Relaxed structures from a DFT study of a free-standing 1.26 nm diameter [100] nanowire of MoSi2 (I4/mmm); 30 atoms per repeat

They can include metastable forms, forms that only their symmetry keeps from distorting, and reference structures, such as a clean host or a free molecule. Many lattices were held, and may come from another functional.

A wire (10 Mo and 20 Si atoms), relaxed in PBEsol:
30
Lattice="3.2033 0 0 0 23.2 0 0 -11.6 20.0918" pbc="T F F"
Si 0 4.559 4.986
Si 0 7.882 4.985
Mo 1.602 6.228 6.13
Mo 1.602 3.066 6.24
Mo 1.602 9.369 6.216
Si 0 1.523 7.486
Si 0 4.627 7.457
Si 0 7.827 7.463
Si 0 10.878 7.491
Si 1.602 6.234 8.734
Si 1.602 -0.15 8.797
Si 1.602 3.062 8.752
Si 1.602 9.45 8.767
Mo 0 1.532 10.046
Mo 0 4.685 10.046
Mo 0 7.783 10.046
Mo 0 10.89 10.046
Si 1.602 -0.15 11.295
Si 1.602 3.062 11.34
Si 1.602 9.45 11.324
Si 1.602 6.234 11.358
Si 0 1.523 12.606
Si 0 4.627 12.635
Si 0 7.827 12.629
Si 0 10.878 12.601
Mo 1.602 3.066 13.851
Mo 1.602 9.369 13.876
Mo 1.602 6.228 13.962
Si 0 4.559 15.105
Si 0 7.882 15.106

A wire (10 Mo and 20 Si atoms), relaxed in r2SCAN:
30
Lattice="3.2033 0 0 0 23.2 0 0 -11.6 20.0918" pbc="T F F"
Si 0 4.538 4.985
Si 0 7.904 4.985
Mo 1.602 6.229 6.115
Mo 1.602 3.041 6.236
Mo 1.602 9.394 6.211
Si 0 4.62 7.448
Si 0 1.507 7.505
Si 0 7.839 7.456
Si 0 10.897 7.49
Si 1.602 6.237 8.727
Si 1.602 -0.196 8.819
Si 1.602 3.055 8.751
Si 1.602 9.472 8.766
Mo 0 1.532 10.046
Mo 0 4.688 10.046
Mo 0 7.795 10.046
Mo 0 10.913 10.046
Si 1.602 -0.196 11.272
Si 1.602 3.055 11.341
Si 1.602 9.472 11.326
Si 1.602 6.237 11.365
Si 0 1.507 12.587
Si 0 4.62 12.643
Si 0 7.839 12.635
Si 0 10.897 12.602
Mo 1.602 3.041 13.856
Mo 1.602 9.394 13.881
Mo 1.602 6.228 13.977
Si 0 4.538 15.107
Si 0 7.904 15.107
